Relaxed structures from a DFT study of gaseous AlMe(NH2); name: amido(methyl)aluminium

They can include metastable forms and fragments. An ion may have rearranged or come apart. Learned potentials proposed many of the starting structures.

The neutral form of AlMe(NH2) (1 Al, 1 C, 5 H and 1 N atoms, doublet), relaxed in ωB97X-D3(BJ):
8
pbc="F F F"
Al -0.965 -0.228 0.346
C -0.02 -0.268 -1.383
H -0.505 0.383 -2.116
H -0.008 -1.278 -1.804
H 1.015 0.065 -1.258
N -0.042 0.323 1.767
H -0.399 0.388 2.707
H 0.924 0.615 1.74

The cation of AlMe(NH2) (1 Al, 1 C, 5 H and 1 N atoms, charge +1, singlet), relaxed in ωB97X-D3(BJ):
8
pbc="F F F"
Al -0.02 0.052 0.297
C 0.082 -0.276 -1.576
H -0.633 0.358 -2.106
H -0.141 -1.325 -1.786
H 1.09 -0.05 -1.936
N -0.106 0.347 1.987
H -0.924 0.195 2.564
H 0.653 0.699 2.556

The anion of AlMe(NH2) (1 Al, 1 C, 5 H and 1 N atoms, charge -1, singlet), relaxed in ωB97X-D3(BJ):
8
pbc="F F F"
Al -1.26 -0.304 0.398
C -0.009 -0.42 -1.227
H 0.147 0.594 -1.63
H -0.397 -1.039 -2.045
H 0.979 -0.813 -0.942
N -0.066 0.492 1.57
H -0.291 0.762 2.516
H 0.897 0.728 1.359
